Relaxed structures: I-42d ZnGeP2(110) on P21/c Ba2TiO4(10-1)

2 cells of ZnGeP2(110) on 1 of Ba2TiO4(10-1), with [1-10] along [010]; the film is strained by −0.4% and −1.7% in the plane and +0.8% along its normal. The learned potential PET-MAD placed the film on the substrate, for up to three pairs of terminations. DFT then relaxed up to 6 Å on each side of the interface, with the rest of the substrate held and the rest of the film rigid, and the same atoms of each slab alone.

The interface (24 Ba, 24 Ge, 48 O, 48 P, 12 Ti and 24 Zn atoms), relaxed in r2SCAN+rVV10:
180
Lattice="7.6536 0 0 0 10.497 0 0 0 56" pbc="T T F"
O 0.936 0.413 7.611
O 4.827 2.398 7.727
Ba 2.191 2.599 8.089
O 3.703 9.778 8.331
Ba 6.048 0.283 8.555
O 5.271 5.269 8.736
Ti 5.717 3.523 8.812
O 7.555 3.457 8.768
Ti 1.97 10.087 8.825
Ba 3.798 7.308 9.023
Ba 0.019 6.218 9.259
O 1.312 8.497 9.397
O 1.928 0.828 10.191
O 5.297 2.916 10.481
O 2.398 5.77 10.452
O 5.892 7.609 10.517
O 6.219 10.436 11.364
Ba 0.02 2.288 11.652
O 7.563 5.057 11.677
Ba 4.984 5.149 11.824
Ti 5.535 8.811 11.831
Ba 3.81 1.307 12.034
Ti 1.672 5.25 12.021
Ba 1.205 8.904 12.021
O 3.757 8.923 12.036
O 2.439 3.667 12.467
O 2.032 6.476 13.318
O 6.312 8.313 13.416
O 1.341 0.73 13.451
O 5.622 2.567 13.549
O 5.209 5.358 14.49
O 3.91 0.063 14.748
Ba 3.83 7.769 14.809
Ba 6.448 0.152 14.854
Ti 5.966 3.741 14.894
Ti 2.139 0.236 15.016
Ba 2.622 3.825 15.056
Ba 0.004 6.705 15.1
O 0.083 3.913 15.162
O 1.383 9.116 15.419
O 1.795 1.409 16.36
O 5.168 3.247 16.459
O 2.486 6.16 16.494
O 5.859 7.997 16.592
O 6.271 0.291 17.533
O 7.57 5.494 17.79
Ba 7.65 2.702 17.852
Ba 5.032 5.582 17.896
Ti 5.514 9.171 17.936
Ba 3.823 1.638 18.143
Ti 1.687 5.666 18.058
Ba 1.205 9.255 18.099
O 3.744 9.344 18.204
O 2.444 4.049 18.462
O 2.032 6.84 19.403
O 1.341 1.093 19.536
O 6.312 8.677 19.501
O 5.622 2.931 19.634
O 5.168 5.739 20.616
O 3.892 0.429 20.844
Ba 6.428 0.546 20.91
Ti 6.007 4.132 20.948
Ba 3.91 8.113 20.891
Ti 2.113 0.471 21.077
Ba 2.637 4.289 21.103
O 0.101 4.46 21.073
Ba 0.042 7.132 21.17
O 1.55 9.247 21.227
O 1.614 1.214 22.639
O 5.354 3.62 22.555
O 2.304 6.646 23.027
O 5.889 8.415 22.974
O 5.949 0.707 23.329
O 2.053 3.937 23.46
Ba 5.382 5.97 23.894
Ba 3.781 2.137 24.091
Ba 7.553 2.678 24.063
Ba 1.75 9.172 24.142
Ti 5.724 9.714 24.275
Ti 1.887 5.459 24.371
O 0.073 5.267 24.72
O 4.031 9.96 24.899
O 3.543 4.913 25.326
O 7.252 9.811 25.402
P 1.844 7.136 26.617
P 1.729 1.569 26.666
P 5.643 1.838 26.668
P 5.572 7.084 26.748
Zn 7.581 5.822 26.813
Zn 3.831 0.361 26.882
Ge 7.357 0.38 26.917
Ge 3.633 5.783 26.943
Ge 1.777 2.92 28.607
P 7.534 4.28 28.621
Zn 5.61 2.953 28.689
P 3.673 4.256 28.674
Zn 1.741 8.196 28.7
P 3.692 9.491 28.744
Ge 5.61 8.203 28.76
P 7.492 9.52 28.763
Ge 3.681 0.338 30.637
P 1.789 1.672 30.584
P 5.584 1.661 30.644
Zn 3.669 5.548 30.631
Ge 7.527 5.54 30.603
P 5.613 6.848 30.633
P 1.756 6.884 30.642
Zn 7.517 0.359 30.672
P 7.496 4.262 32.548
P 3.669 9.511 32.548
Zn 1.772 2.943 32.567
Ge 5.596 2.943 32.564
P 3.7 4.265 32.584
Ge 1.769 8.191 32.564
Zn 5.598 8.192 32.567
P 7.527 9.514 32.584
Zn 3.686 0.318 34.501
Ge 7.51 0.32 34.502
P 1.756 1.637 34.52
P 5.614 1.641 34.484
Ge 3.683 5.568 34.502
Zn 7.513 5.567 34.501
P 1.787 6.89 34.484
P 5.583 6.886 34.52
Ge 1.769 2.943 36.435
Zn 5.598 2.943 36.439
P 3.669 4.262 36.42
Zn 1.772 8.192 36.439
Ge 5.596 8.191 36.435
P 7.496 9.511 36.42
P 7.527 4.265 36.455
P 3.7 9.514 36.455
Ge 3.683 0.32 38.373
Zn 7.513 0.318 38.373
P 1.787 1.641 38.356
P 5.583 1.637 38.391
Zn 3.686 5.567 38.373
Ge 7.51 5.568 38.373
P 1.756 6.886 38.391
P 5.614 6.89 38.356
Zn 1.772 2.943 40.31
Ge 5.596 2.943 40.307
P 3.7 4.265 40.327
P 7.496 4.262 40.291
Ge 1.769 8.191 40.307
Zn 5.598 8.192 40.31
P 3.669 9.511 40.291
P 7.527 9.514 40.327
Zn 3.686 0.318 42.244
Ge 7.51 0.32 42.245
P 5.614 1.641 42.227
Ge 3.683 5.568 42.245
Zn 7.513 5.567 42.244
P 1.787 6.89 42.227
P 1.756 1.637 42.262
P 5.583 6.886 42.262
Ge 1.758 2.946 44.168
Zn 5.606 2.956 44.163
P 3.664 4.272 44.185
P 7.527 4.288 44.196
Zn 1.78 8.204 44.163
Ge 5.585 8.195 44.168
P 3.7 9.537 44.196
P 7.491 9.521 44.185
Ge 3.699 0.35 46.14
P 1.769 1.635 46.076
P 5.621 1.644 46.134
Ge 7.526 5.599 46.14
P 1.795 6.892 46.134
P 5.596 6.884 46.076
Zn 7.519 0.257 46.241
Zn 3.692 5.505 46.241
Zn 1.846 3.298 47.687
Ge 5.5 3.343 47.674
Zn 5.673 8.546 47.687
Ge 1.673 8.592 47.674
P 7.468 4.434 48.154
P 3.642 9.683 48.154
P 3.72 4.428 48.404
P 7.547 9.677 48.404

The strained slab of I-42d ZnGeP2(110) alone (24 Ge, 48 P and 24 Zn atoms), relaxed in r2SCAN+rVV10:
96
Lattice="7.6536 0 0 0 10.497 0 0 0 35.84" pbc="T T F"
P 5.619 1.802 6.915
P 1.792 7.051 6.915
P 1.714 1.804 7.161
P 5.54 7.053 7.162
Zn 3.74 0.686 7.655
Ge 7.394 0.719 7.663
Zn 7.567 5.934 7.655
Ge 3.567 5.968 7.663
Zn 5.62 2.865 9.088
Zn 1.793 8.114 9.089
Ge 1.779 2.963 9.175
P 3.713 4.252 9.18
P 7.505 4.252 9.242
Ge 5.606 8.212 9.175
P 3.679 9.501 9.242
P 7.54 9.501 9.18
P 5.574 1.632 11.134
P 1.786 1.659 11.12
P 1.747 6.881 11.134
P 5.612 6.907 11.12
Ge 3.667 0.312 11.16
Zn 7.525 0.322 11.162
Zn 3.698 5.57 11.161
Ge 7.494 5.56 11.16
Zn 1.766 2.931 13.083
Ge 5.591 2.93 13.08
P 7.491 4.25 13.064
P 3.695 4.253 13.1
Ge 1.764 8.179 13.08
Zn 5.593 8.179 13.083
P 3.664 9.498 13.064
P 7.522 9.501 13.1
Zn 3.681 0.306 15.017
Ge 7.505 0.307 15.018
P 1.751 1.625 15.036
P 5.609 1.629 15
Ge 3.678 5.556 15.018
Zn 7.508 5.554 15.017
P 1.782 6.878 15
P 5.578 6.873 15.036
P 3.664 4.25 16.936
P 7.491 9.498 16.936
Ge 1.764 2.93 16.951
Zn 5.593 2.931 16.954
P 7.522 4.253 16.971
Zn 1.766 8.179 16.954
Ge 5.591 8.179 16.951
P 3.695 9.501 16.971
Ge 3.678 0.307 18.889
Zn 7.508 0.306 18.888
P 1.782 1.629 18.871
P 5.578 1.625 18.907
Zn 3.681 5.554 18.888
Ge 7.505 5.556 18.889
P 1.751 6.873 18.907
P 5.609 6.878 18.871
Zn 1.766 2.931 20.826
Ge 5.591 2.93 20.822
P 7.491 4.25 20.807
P 3.695 4.253 20.842
Ge 1.764 8.179 20.822
Zn 5.593 8.179 20.826
P 3.664 9.498 20.807
P 7.522 9.501 20.842
P 5.609 1.629 22.743
P 1.782 6.878 22.743
Zn 3.681 0.306 22.76
Ge 7.505 0.307 22.76
P 1.751 1.625 22.778
Ge 3.678 5.556 22.76
Zn 7.508 5.554 22.76
P 5.578 6.873 22.778
Ge 1.753 2.934 24.683
Zn 5.601 2.943 24.678
P 3.659 4.26 24.701
P 7.522 4.276 24.712
Zn 1.775 8.192 24.678
Ge 5.58 8.183 24.683
P 3.695 9.525 24.712
P 7.486 9.509 24.701
P 1.764 1.623 26.592
P 5.616 1.631 26.65
P 1.79 6.88 26.65
P 5.59 6.871 26.592
Ge 3.694 0.338 26.656
Ge 7.521 5.587 26.656
Zn 7.514 0.244 26.757
Zn 3.687 5.493 26.757
Zn 1.841 3.285 28.203
Ge 5.495 3.331 28.19
Zn 5.668 8.534 28.203
Ge 1.668 8.579 28.19
P 7.463 4.422 28.669
P 3.637 9.671 28.669
P 3.715 4.416 28.919
P 7.542 9.665 28.919
